Relaxed surfaces of Nb7Cu3O19 (R-3c)

Miller indices refer to the conventional cell with roughly a = 6.2 Å, c = 60.7 Å. A slab's termination, or an adsorbate's site, needn't be the most stable one. Unless it was free, the lattice is the bulk crystal's, which may come from another functional.

A (11-26) slab (24 Cu, 56 Nb and 152 O atoms), relaxed in r2SCAN+U with the first 112 atoms held:
232
Lattice="10.8236 0 0 3.6079 21.1807 0 0 0 28.87" pbc="T T F"
O 7.216 1.084 11.581
O 9.02 11.674 11.581
O 10.824 1.427 11.687
O 10.824 9.702 11.653
O 12.628 12.017 11.687
O 5.394 7.593 11.92
O 10.353 16.102 11.934
O 12.61 18.163 11.985
O 3.27 9.529 12.213
O 7.554 9.529 12.213
O 7.514 16.014 12.219
O 2.276 0.933 12.318
O 4.922 0.924 12.347
Nb 10.828 11.444 12.424
Nb 3.756 18.085 12.386
Nb 10.68 18.087 12.379
Cu 1.804 4.138 12.524
Nb 7.216 4.138 12.524
Cu 3.608 14.728 12.524
Nb 9.02 14.728 12.524
Nb 7.211 18.012 12.624
O 1.332 7.342 12.73
O 9.509 7.352 12.7
Nb 3.46 11.371 12.661
Nb 7.359 11.369 12.669
O 10.525 13.442 12.829
O 3.946 19.927 12.835
O 10.486 19.927 12.835
O 9.037 0.683 13.128
O 5.429 11.293 13.062
O 7.686 13.354 13.113
O 3.608 6.849 13.361
O 5.412 17.439 13.361
O 7.216 19.754 13.394
Nb 0.143 0.523 13.496
Nb 7.068 0.521 13.503
O 5.71 5.028 13.5
O 7.216 7.191 13.467
O 9.02 17.782 13.467
O 3.436 13.202 13.607
Nb 3.612 0.447 13.74
O 7.044 2.566 13.754
O 8.549 4.94 13.785
O 12.138 11.052 13.843
O 9.491 11.043 13.872
Cu 4.51 3.677 14.016
Cu 9.922 3.677 14.016
Cu 6.314 14.267 14.016
Cu 11.726 14.267 14.016
O 0.471 2.413 14.248
O 3.136 17.491 14.161
O 11.313 17.482 14.19
O 1.976 4.787 14.279
Nb 5.407 6.906 14.293
O 9.192 15.332 14.426
O 3.309 2.326 14.533
Nb 1.952 6.833 14.53
Nb 8.876 6.83 14.537
O 1.804 0.162 14.566
O 5.412 8.78 14.639
O 3.608 10.752 14.566
O 5.412 0.505 14.672
O 7.216 11.095 14.672
O 10.806 6.671 14.905
O 4.941 15.18 14.92
O 7.198 17.241 14.97
O 2.142 8.607 15.198
O 8.682 8.607 15.198
O 12.926 15.092 15.204
O 7.687 0.011 15.303
O 10.334 0.002 15.332
Nb 5.416 10.522 15.409
Nb 5.269 17.165 15.364
Nb 9.167 17.163 15.372
Nb 1.804 3.216 15.509
Cu 7.216 3.216 15.509
Nb 3.608 13.806 15.509
Cu 9.02 13.806 15.509
Nb 8.872 10.449 15.647
Nb 12.623 17.09 15.609
O 4.097 6.43 15.686
O 6.744 6.421 15.715
Nb 1.947 10.447 15.654
O 5.113 12.52 15.814
O 5.074 19.005 15.82
O 9.358 19.005 15.82
O 10.841 10.371 16.048
O 2.274 12.432 16.099
O 7.233 20.941 16.113
O 9.02 5.927 16.346
O 10.824 16.517 16.346
O 12.628 18.832 16.38
O 11.122 4.106 16.486
O 1.804 6.27 16.452
O 3.608 16.86 16.452
Nb 5.264 20.779 16.489
Nb 9.163 20.782 16.481
O 8.848 12.28 16.593
O 1.632 1.644 16.739
Nb 12.632 20.706 16.726
O 3.137 4.018 16.77
O 6.726 10.13 16.829
O 4.08 10.121 16.858
Cu 4.51 2.755 17.002
Cu 9.922 2.755 17.002
Cu 6.314 13.345 17.002
Cu 11.726 13.345 17.002
O 8.548 16.569 17.146
O 5.882 1.492 17.233
O 5.901 16.56 17.175
O 7.388 3.865 17.265
Nb 10.819 5.984 17.278
O 4.188 8.241 7.24
O 7.122 8.917 7.324
O 9.839 8.141 7.649
O 1.652 9.332 7.967
O 1.994 6.059 8.211
O 10.969 19.348 8.216
O 3.362 19.456 8.194
Nb 2.622 7.993 8.358
Nb 5.536 9.001 8.359
O 3.505 12.654 8.492
Nb 8.62 8.896 8.567
O 5.351 10.771 8.601
O 7.052 12.942 8.556
O 4.974 17.184 8.639
O 8.987 17.268 8.551
O 12.88 17.038 8.805
O 8.934 10.775 8.895
O 7.031 19.145 8.861
Nb 12.63 19.159 9.104
Nb 9.302 18.855 9.347
O 7.286 1.853 9.363
O 10.391 2.063 9.366
O 11.259 12.48 9.411
Nb 5.227 12.701 9.4
Cu 8.926 15.682 9.449
Nb 5.327 19.089 9.377
Nb 3.586 16.425 9.574
O 6.779 8.282 9.715
O 4.083 8.411 9.721
Nb 8.378 12.387 9.746
O 5.055 14.544 9.69
O 9.058 20.894 9.677
O 5.128 21.011 9.727
Nb 12.948 12.801 9.834
Nb 1.687 5.454 9.944
O 13.11 14.646 9.979
O 12.65 20.773 10.098
O 3.562 1.822 10.188
Nb 8.937 1.517 10.298
O 1.772 7.694 10.267
O 9.128 8.055 10.322
O 3.511 18.332 10.355
O 10.855 18.391 10.413
Nb 5.644 1.347 10.489
O 10.794 5.986 10.532
O 8.911 14.107 10.487
Nb 1.706 1.469 10.582
O 1.617 3.681 10.611
O 6.737 12.033 10.779
O 3.31 5.85 10.855
O 4.072 12.145 10.896
Cu 11.735 15.475 10.9
Cu 9.805 4.517 11.037
Cu 6.192 15.333 11.02
Cu 4.447 4.436 11.186
O 8.476 18.41 11.16
O 5.792 18.488 11.189
O 5.918 3.374 11.275
O 7.486 5.824 11.31
O 8.612 3.22 11.491
Nb 7.47 7.652 11.524
Nb 10.82 7.837 11.453
O 3.932 16.214 11.506
Nb 3.565 7.763 11.614
Nb 7.14 5.78 17.405
O 3.786 14.42 17.392
O 8.774 1.306 17.5
O 9.047 9.984 17.578
O 1.749 10.149 17.596
O 10.85 20.293 17.609
Nb 3.421 5.859 17.673
O 3.509 20.463 17.726
O 10.823 7.901 17.888
O 5.393 5.644 17.974
O 10.369 14.171 18.029
O 7.614 14.056 18.246
O 5.881 20.145 18.241
O 7.527 7.469 18.308
O 3.512 7.798 18.331
Nb 10.64 16.117 18.32
Nb 4.202 16.314 18.313
O 8.526 20.114 18.292
Nb 8.902 12.593 18.438
Cu 3.714 12.96 18.527
O 12.459 16.037 18.477
Nb 7.419 9.341 18.631
Nb 3.315 9.59 18.607
Cu 1.982 1.643 18.722
Nb 7.407 16.216 18.718
Nb 7.203 2.312 18.781
O 10.306 5.344 18.783
Nb 10.705 9.464 18.865
O 2.439 5.36 18.999
O 3.938 17.953 18.989
O 10.497 11.674 19.116
O 10.623 18.004 19.083
O 5.662 9.459 19.205
O 7.567 11.526 19.24
Cu 12.429 11.89 19.343
O 7.238 17.903 19.311
Cu 5.611 11.633 19.395
O 5.565 15.647 19.417
Nb 10.09 19.765 19.38
O 5.823 3.222 19.525
O 3.625 11.411 19.514
O 9.093 15.857 19.565
Cu 4.384 2.115 19.691
O 8.599 2.941 19.743
Nb 4.024 20.017 19.668
O 6.986 0.52 19.792
Cu 10.121 1.939 19.759
O 9.115 9.184 19.831
O 12.386 9.384 19.789
Nb 7.087 19.978 19.834
O 0.619 0.697 19.897
O 3.419 0.625 20.006
Cu 12.2 21.067 20.422
O 8.799 19.656 20.749
O 13.389 19.726 20.698
O 5.519 19.536 20.787

A (11-23) slab (24 Cu, 56 Nb and 152 O atoms), relaxed in r2SCAN+U with the first 96 atoms held:
232
Lattice="10.8236 0 0 -1.8039 20.4777 0 0 0 27.7866" pbc="T T F"
O 6.745 0.796 11.566
O 5.71 11.024 11.642
Nb 0.148 2.824 11.724
Nb 7.072 2.826 11.716
O 3.906 0.751 11.86
O 0.338 4.712 11.899
O 6.878 4.712 11.899
O 9.037 6.67 11.907
O 8.549 10.978 11.936
O 3.608 16.842 11.862
O 7.216 17.197 11.916
Nb 3.603 2.786 11.969
Nb 5.407 12.997 12.152
O 5.412 14.901 12.221
Nb 0.143 6.566 12.294
Nb 7.068 6.565 12.302
O 7.044 8.625 12.251
Cu 4.51 9.762 12.349
Cu 9.922 9.762 12.349
Nb 3.608 20.001 12.349
Cu 9.02 20.001 12.349
O 1.976 10.899 12.447
Nb 1.952 12.959 12.397
Nb 8.876 12.958 12.405
O 3.608 4.623 12.478
Nb 3.612 6.527 12.547
Nb 5.416 16.738 12.729
O 1.804 2.327 12.782
O 5.412 2.682 12.837
O 0.471 8.546 12.763
O -0.018 12.854 12.792
O 2.142 14.812 12.8
O 8.682 14.812 12.8
O 5.113 18.773 12.838
Nb 1.947 16.699 12.982
Nb 8.872 16.7 12.975
O 3.309 8.501 13.057
O 2.274 18.728 13.133
O 1.804 6.365 13.406
O 0.018 16.681 13.383
O 5.412 6.72 13.46
O 7.705 2.491 13.596
O 10.352 2.496 13.566
O 4.097 12.729 13.6
O 6.744 12.724 13.63
O 8.848 18.649 13.644
Nb 1.804 9.524 13.893
Cu 7.216 9.524 13.893
Cu 0.902 19.763 13.893
Cu 6.314 19.763 13.893
O 5.584 0.399 14.143
O -0.489 6.318 14.187
O 7.687 6.323 14.157
O 4.08 16.552 14.221
O 6.726 16.557 14.191
O 9.02 12.328 14.326
O 3.59 2.366 14.404
O 1.804 12.682 14.381
O 1.333 0.32 14.654
O 0.299 10.547 14.73
Nb 1.661 2.349 14.804
Nb 5.56 2.348 14.812
O 9.318 0.274 14.948
O 9.02 16.365 14.95
O 1.466 4.235 14.987
O 5.75 4.235 14.987
O 3.626 6.194 14.995
O 3.137 10.501 15.024
O 1.804 16.72 15.004
Nb 9.015 2.31 15.057
Nb -0.004 12.52 15.24
O 1.632 8.148 15.339
O 0 14.425 15.309
Nb 1.656 6.088 15.39
Nb 5.555 6.089 15.382
Cu 4.51 9.285 15.437
Cu 9.922 9.285 15.437
Cu 3.608 19.524 15.437
Nb 9.02 19.524 15.437
O 7.388 10.422 15.535
Nb 3.465 12.481 15.493
Nb 7.364 12.483 15.485
O 9.02 4.146 15.566
Nb 9.024 6.05 15.635
Nb 0.004 16.261 15.817
O 7.216 1.851 15.87
O 0 2.205 15.925
O 5.882 8.069 15.85
O 5.394 12.377 15.88
O 3.27 14.335 15.888
O 7.554 14.335 15.888
O -0.299 18.297 15.926
O 8.721 8.024 16.145
Nb 3.46 16.223 16.063
Nb 7.359 16.222 16.07
O 7.686 18.251 16.221
O 7.551 3.241 7.448
O -0.045 3.394 7.357
O 6.342 7.811 7.729
O 3.36 3.386 8.006
O 8.899 13.395 8.05
O 5.396 1.442 8.122
O 9.712 7.755 8.098
Cu 6.729 9.613 8.126
O 1.469 13.487 8.066
Nb 9.234 3.107 8.327
O 9.518 1.152 8.49
O 1.432 1.364 8.469
O 5.572 5.105 8.506
Nb 5.892 3.09 8.645
Nb 1.701 3.411 8.59
O 1.478 5.416 8.588
O 5.667 13.496 8.729
O 8.939 17.359 8.65
O 1.706 17.491 8.74
O 3.649 7.297 8.765
Cu -0.561 9.449 8.78
O 3.408 11.691 8.842
O -0.238 11.306 8.914
O 9.092 5.076 8.961
Nb -0.276 13.111 8.979
Nb 5.537 6.863 9.076
O 1.355 8.937 9.107
Cu 5.239 0.006 9.246
O 7.303 11.213 9.206
O -0.106 15.327 9.233
Nb 0.219 0.287 9.326
Nb 1.882 7.105 9.3
Nb 2.907 13.368 9.254
Nb 7.347 13.541 9.262
Cu 4.42 10.303 9.422
O 3.38 15.34 9.431
Nb 9.092 6.807 9.546
Nb -0.21 17.085 9.527
O 7.491 15.385 9.64
O -0.304 19.303 9.552
O 7.461 2.809 9.774
O -0.083 3.116 9.817
O 5.526 17.362 9.763
O 5.705 9.051 9.891
Nb 3.077 17.12 9.917
Nb 7.376 17.328 9.913
O 7.691 19.287 9.926
O 8.705 8.957 10.059
O 7.214 6.757 10.199
O 0.021 6.983 10.356
O 5.112 2.98 10.504
O 2.371 3.086 10.501
O 1.343 13.113 10.508
O 3.377 19.113 10.532
Cu 1.813 10.031 10.635
O 9.478 13.242 10.6
Cu 1.034 20.217 10.577
Nb 7.299 10.036 10.71
Cu 6.328 20.33 10.683
O 0.314 0.859 11.13
O 4.897 6.715 11.119
O 2.283 6.827 11.117
O 1.378 16.993 11.078
O 3.656 13.036 11.186
O 7.114 13.153 11.195
O -1.336 17.076 11.16
O 9.036 2.751 11.579
O 5.418 16.207 16.269
O 7.262 5.768 16.56
O 3.357 18.229 16.645
O 2.313 1.933 16.686
O -0.059 6.146 16.656
O 1.443 12.191 16.69
O 9.608 12.325 16.66
O 4.989 2.018 16.758
Cu 2.263 9.259 16.828
Nb 7.305 9.097 17.138
Cu 0.825 19.193 17.183
Cu 6.416 19.337 17.191
O -1.552 20.392 17.211
O 2.302 5.846 17.272
O 4.981 5.775 17.338
O 1.488 15.999 17.313
O -1.287 16.132 17.395
O 3.635 11.953 17.582
O 7.271 12.358 17.677
O 5.826 10.114 17.802
Nb 0.183 1.879 17.861
Nb 6.61 1.868 17.916
Cu 4.445 8.764 17.934
O 8.637 10.068 18.045
O 4.965 20.282 18.015
O 9.221 1.717 18.14
O 7.096 16.183 18.057
O 3.807 16.426 18.121
O 2.126 20.208 18.13
Nb 3.415 1.598 18.211
O 0.372 3.759 18.215
O 7.041 3.674 18.319
Nb 6.651 5.665 18.449
O 7.029 7.536 18.409
Cu -0.773 8.941 18.424
Nb 5.411 12.09 18.373
Nb 0.23 5.62 18.539
Nb 3.704 18.633 18.473
Nb 1.802 12.036 18.559
Cu -1.639 19.129 18.552
O 3.492 3.584 18.657
O 5.336 14.099 18.704
Nb 3.464 5.397 18.8
Nb 8.913 12.177 18.788
O 9.321 5.685 18.961
O 0.502 7.763 19.044
O 0.029 11.791 18.983
O 1.718 1.401 19.086
Nb 8.667 15.908 19.133
O 5.267 1.707 19.164
Nb 2.116 8.724 19.236
O 2.103 13.781 19.153
Nb 2.069 15.725 19.195
O 3.589 7.628 19.283
O 9.053 14.115 19.279
Nb 5.337 15.757 19.471
O 2.266 17.966 19.488
O 5.223 17.991 19.464
Cu 0.283 18.061 19.618
Cu 7.118 18.295 19.64
O 5.275 5.509 19.714
O 2.269 10.513 19.746
O 1.827 5.537 19.771
O 9.081 17.775 19.798
O 0.435 15.965 19.902
O 5.151 11.667 20.002
O 8.27 11.589 20.256
O 3.724 15.646 20.426
O 7.012 15.831 20.399

A (11-29) slab (24 Cu, 56 Nb and 152 O atoms), relaxed in r2SCAN+U with the first 92 atoms held:
232
Lattice="10.8236 0 0 -1.8039 22.3033 0 0 0 27.8333" pbc="T T F"
Nb 3.603 1.928 11.607
Nb -0.004 13.002 11.774
O 2.276 6.033 11.853
O 4.922 6.021 11.881
O 4.08 17.158 11.912
O 6.726 17.171 11.884
O 8.848 19.333 11.938
Nb 3.465 12.894 12.007
Nb 7.364 12.897 12
O 0.338 3.798 12.073
O 6.878 3.798 12.073
O 1.804 1.261 12.261
O 5.394 12.687 12.35
O 5.412 1.587 12.412
O 0 14.812 12.368
Cu 1.804 9.182 12.486
Nb 7.216 9.182 12.486
Cu 0.902 20.334 12.486
Cu 6.314 20.334 12.486
O 3.608 3.551 12.604
O 9.037 5.677 12.622
O 9.02 16.777 12.56
O 1.804 17.102 12.711
O 3.27 14.566 12.899
O 7.554 14.566 12.899
Nb 0.143 5.47 12.965
Nb 7.068 5.466 12.972
O 3.78 21.335 13.034
O 7.705 1.193 13.088
O 10.352 1.206 13.06
O 1.332 12.33 13.119
O 9.509 12.343 13.091
Nb 3.612 5.362 13.198
Nb 0.004 16.436 13.365
O 7.044 7.46 13.495
O -0.471 21.117 13.503
O 5.71 9.933 13.573
Nb 3.46 16.332 13.59
Nb 7.359 16.329 13.597
O 3.608 11.756 13.678
O 3.59 0.85 13.83
O 8.549 9.808 13.843
O 7.216 12.082 13.829
O 7.514 20.992 13.774
Cu 4.51 8.525 13.904
Cu 9.922 8.525 13.904
Cu 3.608 19.677 13.904
Nb 9.02 19.677 13.904
O 1.804 4.969 13.978
O 0.471 7.243 13.964
O 5.429 16.201 13.978
O -0.299 18.362 14.033
O 5.412 5.294 14.129
Nb 1.661 0.722 14.21
Nb 5.56 0.719 14.217
O 3.309 7.117 14.234
O 1.976 9.591 14.313
O 7.686 18.237 14.304
Nb 9.015 0.615 14.442
Nb 5.407 11.689 14.61
O 7.687 4.72 14.688
O 10.334 4.707 14.716
O 9.491 15.845 14.747
O 1.315 15.858 14.719
Nb 1.952 11.584 14.835
Nb 8.876 11.581 14.842
O 3.436 18.019 14.773
O 1.466 2.484 14.908
O 5.75 2.484 14.908
O 5.412 22.252 15.096
O 0 0.274 15.247
O -0.018 11.374 15.185
O 5.412 13.499 15.203
Nb 1.804 7.869 15.321
Cu 7.216 7.869 15.321
Cu 0.902 19.02 15.321
Cu 6.314 19.02 15.321
O 9.02 2.238 15.439
O 3.608 15.464 15.395
O 3.626 4.364 15.457
O 7.216 15.789 15.546
O 2.142 13.253 15.735
O 8.682 13.253 15.735
Nb 1.656 4.153 15.808
Nb 5.555 4.157 15.8
O 4.097 11.03 15.926
O 9.192 20.021 15.869
O 0.489 22.183 15.923
O 3.136 22.196 15.896
Nb 9.024 4.049 16.033
O 6.744 11.017 15.954
Nb 5.416 15.123 16.2
O 0.971 4.098 6.89
O 6.119 2.931 7.129
O 9.054 2.759 7.503
O 1.271 1.376 7.69
O 4.228 13.836 7.722
O 3.565 3.366 7.941
O 7.14 14.523 7.903
O 7.676 21.827 7.859
Nb 1.676 3.275 8.203
O -0.911 13.832 8.207
O 1.996 11.635 8.43
O -0.353 20.76 8.45
Nb -1.455 22.231 8.399
Nb 5.353 3.513 8.53
O 1.711 14.915 8.581
Nb 2.645 13.509 8.798
O 5.566 5.448 8.869
Nb 5.554 14.479 8.924
O 9.073 5.382 9.042
O 8.372 8.302 8.987
Nb 9.061 3.458 9.051
O 0.194 7.443 9.058
Cu 6.336 22.15 9.06
Nb 8.631 14.414 9.167
O 1.791 5.102 9.271
O 5.395 16.232 9.393
O 0.072 2.968 9.546
O 7.203 3.098 9.552
O 3.503 18.038 9.623
Cu 0.937 21.356 9.62
O 3.635 7.256 9.847
Cu 7.937 9.933 9.831
O 8.875 16.222 9.772
O 7.042 18.395 9.828
Nb 9.33 7.052 9.895
Nb 1.739 6.683 10.078
Nb 1.701 10.795 10.086
O 5.079 2.368 10.243
Nb 5.5 6.723 10.248
O 6.751 13.66 10.213
O 4.068 13.79 10.221
O 0.191 0.339 10.28
O 2.415 2.432 10.288
O 6.858 0.12 10.403
Nb 5.225 17.86 10.52
O 1.717 9.015 10.57
O 0.315 17.776 10.567
O -0.029 11.237 10.723
O 1.759 13.018 10.678
O 2.178 22.178 10.725
O 9.101 13.365 10.799
O 8.998 2.18 10.899
O 7.228 6.258 10.936
O 6.013 8.595 10.948
Nb 8.424 17.703 10.889
Nb 2.062 17.915 10.933
O 3.361 11.126 10.982
Cu 4.563 9.725 11.094
O 5.047 19.734 11.109
Cu -1.674 21.007 11.152
Nb 3.773 21.32 11.191
Nb 7.016 2.154 11.296
O 0.028 6.591 11.26
Nb 0.188 2.08 11.39
O 7.48 11.008 11.396
O 2.29 19.693 11.394
Cu -0.761 9.676 11.508
O 8.746 8.352 11.58
O 1.62 6.082 16.342
O 0.23 8.498 16.341
O -0.004 14.78 16.522
Nb 9.006 15.002 16.513
Nb 1.988 15.051 16.533
O 5.018 19.739 16.464
O 3.151 8.43 16.551
O 8.976 10.476 16.574
O 5.891 5.811 16.747
O 2.046 19.622 16.669
O 7.254 3.466 16.831
Cu 4.512 7.13 16.847
Cu 9.894 7.067 16.826
O 1.781 10.732 16.795
Cu 9.06 18.48 16.778
O -0.08 3.738 16.93
O 5.136 16.97 16.858
Nb 3.571 18.445 17.046
O 8.708 5.639 17.098
O 2.1 16.931 17.073
O 7.251 21.56 17.133
Nb 4.911 21.741 17.053
Nb -1.694 21.843 17.096
O 7.493 8.212 17.175
Cu 0.174 17.135 17.32
O 2.277 3.294 17.426
Nb -0.096 10.183 17.378
Cu 6.982 17.288 17.387
Nb 1.574 21.616 17.389
O 4.969 3.253 17.536
Nb 7.076 10.063 17.537
O 8.938 16.832 17.468
O 6.631 14.346 17.572
O 3.741 14.54 17.552
O 0.248 1.146 17.867
O 5.324 9.764 17.938
Nb 3.407 10.293 17.893
O 7.015 1.002 17.987
O -0.063 12.058 18.145
O -0.154 21.009 18.063
O 3.535 21.139 18.113
O 3.52 0.859 18.275
Cu 1.887 5.865 18.34
O 9.162 14.433 18.417
O 1.417 14.575 18.429
Nb 7.22 6.472 18.502
Nb 6.578 2.891 18.627
Nb 0.157 3.054 18.808
O 7.39 11.445 18.793
O 3.655 12.004 18.838
O 3.749 18.248 18.804
O -0.507 9.434 18.86
Nb 3.382 2.879 19.008
O 2.606 9.331 19.069
O 9.25 2.806 19.169
O 6.977 4.627 19.201
O 5.739 7.291 19.177
Nb 7.554 13.347 19.159
O 0.484 4.835 19.334
Cu 4.327 6.157 19.298
Nb 3.035 13.75 19.287
Cu 10.066 6.157 19.439
Nb -0.107 13.352 19.373
O 3.346 4.661 19.457
O 8.509 7.101 19.583
Cu 3.858 16.63 19.702
O 1.754 2.403 19.842
O 5.197 2.473 19.826
O 9.197 12.968 20.342
O 1.466 13.131 20.379
O 6.538 13.889 20.402
O 3.871 14.896 20.37

A (11-29) slab (24 Cu, 56 Nb and 152 O atoms), relaxed in r2SCAN+U with the first 92 atoms held:
232
Lattice="10.8236 0 0 -1.8039 22.3033 0 0 0 27.8333" pbc="T T F"
Nb 3.603 1.928 11.607
Nb -0.004 13.002 11.774
O 2.276 6.033 11.853
O 4.922 6.021 11.881
O 4.08 17.158 11.912
O 6.726 17.171 11.884
O 8.848 19.333 11.938
Nb 3.465 12.894 12.007
Nb 7.364 12.897 12
O 0.338 3.798 12.073
O 6.878 3.798 12.073
O 1.804 1.261 12.261
O 5.394 12.687 12.35
O 5.412 1.587 12.412
O 0 14.812 12.368
Cu 1.804 9.182 12.486
Nb 7.216 9.182 12.486
Cu 0.902 20.334 12.486
Cu 6.314 20.334 12.486
O 3.608 3.551 12.604
O 9.037 5.677 12.622
O 9.02 16.777 12.56
O 1.804 17.102 12.711
O 3.27 14.566 12.899
O 7.554 14.566 12.899
Nb 0.143 5.47 12.965
Nb 7.068 5.466 12.972
O 3.78 21.335 13.034
O 7.705 1.193 13.088
O 10.352 1.206 13.06
O 1.332 12.33 13.119
O 9.509 12.343 13.091
Nb 3.612 5.362 13.198
Nb 0.004 16.436 13.365
O 7.044 7.46 13.495
O -0.471 21.117 13.503
O 5.71 9.933 13.573
Nb 3.46 16.332 13.59
Nb 7.359 16.329 13.597
O 3.608 11.756 13.678
O 3.59 0.85 13.83
O 8.549 9.808 13.843
O 7.216 12.082 13.829
O 7.514 20.992 13.774
Cu 4.51 8.525 13.904
Cu 9.922 8.525 13.904
Cu 3.608 19.677 13.904
Nb 9.02 19.677 13.904
O 1.804 4.969 13.978
O 0.471 7.243 13.964
O 5.429 16.201 13.978
O -0.299 18.362 14.033
O 5.412 5.294 14.129
Nb 1.661 0.722 14.21
Nb 5.56 0.719 14.217
O 3.309 7.117 14.234
O 1.976 9.591 14.313
O 7.686 18.237 14.304
Nb 9.015 0.615 14.442
Nb 5.407 11.689 14.61
O 7.687 4.72 14.688
O 10.334 4.707 14.716
O 9.491 15.845 14.747
O 1.315 15.858 14.719
Nb 1.952 11.584 14.835
Nb 8.876 11.581 14.842
O 3.436 18.019 14.773
O 1.466 2.484 14.908
O 5.75 2.484 14.908
O 5.412 22.252 15.096
O 0 0.274 15.247
O -0.018 11.374 15.185
O 5.412 13.499 15.203
Nb 1.804 7.869 15.321
Cu 7.216 7.869 15.321
Cu 0.902 19.02 15.321
Cu 6.314 19.02 15.321
O 9.02 2.238 15.439
O 3.608 15.464 15.395
O 3.626 4.364 15.457
O 7.216 15.789 15.546
O 2.142 13.253 15.735
O 8.682 13.253 15.735
Nb 1.656 4.153 15.808
Nb 5.555 4.157 15.8
O 4.097 11.03 15.926
O 9.192 20.021 15.869
O 0.489 22.183 15.923
O 3.136 22.196 15.896
Nb 9.024 4.049 16.033
O 6.744 11.017 15.954
Nb 5.416 15.123 16.2
O 0.966 4.101 6.892
O 6.115 2.925 7.131
O 9.051 2.755 7.504
O 1.27 1.377 7.689
O 4.226 13.829 7.721
O 3.562 3.371 7.942
O 7.143 14.535 7.904
O 7.678 21.823 7.859
Nb 1.673 3.276 8.202
O -0.91 13.824 8.209
O 1.995 11.632 8.43
Nb -1.454 22.23 8.399
Nb 5.35 3.514 8.53
O -0.351 20.761 8.451
O 1.713 14.917 8.582
Nb 2.644 13.508 8.8
O 5.571 5.449 8.867
Nb 5.554 14.471 8.922
O 9.071 5.38 9.044
O 8.364 8.297 8.99
Nb 9.058 3.457 9.05
O 0.19 7.443 9.061
Cu 6.339 22.147 9.062
Nb 8.632 14.41 9.167
O 1.787 5.105 9.27
O 5.388 16.219 9.407
O 0.07 2.969 9.546
O 7.201 3.096 9.551
O 3.504 18.042 9.62
Cu 0.938 21.357 9.623
O 3.637 7.252 9.847
Cu 7.928 9.931 9.828
O 8.877 16.218 9.776
O 7.041 18.392 9.823
Nb 9.327 7.05 9.897
Nb 1.736 6.685 10.078
Nb 1.703 10.793 10.085
O 5.074 2.372 10.244
Nb 5.499 6.723 10.247
O 6.753 13.645 10.206
O 4.066 13.788 10.223
O 0.189 0.339 10.28
O 2.408 2.433 10.291
O 6.859 0.126 10.403
Nb 5.226 17.859 10.515
O 1.719 9.012 10.571
O 0.32 17.776 10.565
O -0.028 11.235 10.723
O 1.758 13.014 10.677
O 2.177 22.181 10.728
O 9.1 13.364 10.803
O 8.997 2.182 10.899
O 7.227 6.255 10.94
O 6.013 8.592 10.948
Nb 8.421 17.7 10.886
Nb 2.067 17.915 10.933
O 3.363 11.123 10.98
Cu 4.569 9.729 11.083
O 5.046 19.739 11.11
Cu -1.682 21.005 11.148
Nb 3.776 21.318 11.189
Nb 7.017 2.152 11.295
O 0.027 6.59 11.262
Nb 0.19 2.08 11.387
O 7.477 11.001 11.4
O 2.291 19.696 11.394
Cu -0.776 9.681 11.49
O 8.747 8.347 11.583
O 0.229 8.497 16.338
O 1.614 6.076 16.351
O -0.003 14.776 16.52
Nb 9.008 15.003 16.508
Nb 1.987 15.051 16.528
O 5.018 19.747 16.47
O 3.147 8.419 16.558
O 8.976 10.473 16.575
O 2.05 19.63 16.668
O 7.254 3.469 16.833
O 5.883 5.808 16.762
Cu 9.887 7.071 16.811
O 1.782 10.729 16.796
Cu 9.061 18.479 16.777
O -0.079 3.731 16.924
Cu 4.495 7.114 16.865
O 5.138 16.973 16.856
Nb 3.569 18.437 17.037
O 8.712 5.641 17.101
O 2.096 16.935 17.071
O 7.258 21.564 17.137
Nb 4.903 21.74 17.052
Nb -1.694 21.842 17.094
O 7.491 8.206 17.177
Cu 0.172 17.131 17.323
O 2.276 3.291 17.43
Nb -0.096 10.184 17.378
Cu 6.984 17.288 17.387
Nb 1.57 21.615 17.388
O 4.969 3.244 17.535
Nb 7.075 10.061 17.535
O 8.94 16.832 17.469
O 6.628 14.344 17.573
O 3.741 14.544 17.553
O 0.256 1.147 17.869
O 5.323 9.761 17.936
Nb 3.409 10.301 17.896
O 7.024 1.005 17.991
O -0.062 12.055 18.148
O -0.151 21.008 18.065
O 3.53 21.155 18.119
O 3.514 0.866 18.273
Cu 1.988 5.826 18.338
O 9.16 14.432 18.416
O 1.416 14.579 18.428
Nb 7.228 6.468 18.509
Nb 6.574 2.884 18.621
Nb 0.176 3.052 18.801
O 7.389 11.443 18.79
O 3.655 12.01 18.84
O 3.747 18.25 18.796
O -0.504 9.425 18.856
Nb 3.389 2.866 19.008
O 2.614 9.336 19.074
O 9.277 2.818 19.185
O 6.982 4.619 19.2
O 5.764 7.298 19.207
Nb 7.553 13.347 19.156
O 0.515 4.85 19.296
Cu 4.367 6.15 19.32
Nb 3.034 13.757 19.287
O 3.363 4.666 19.449
Cu 10.08 6.148 19.42
Nb -0.109 13.354 19.371
O 8.526 7.086 19.585
Cu 3.857 16.635 19.701
O 5.193 2.471 19.83
O 1.765 2.411 19.853
O 9.197 12.968 20.341
O 1.464 13.137 20.379
O 6.538 13.887 20.4
O 3.868 14.903 20.371
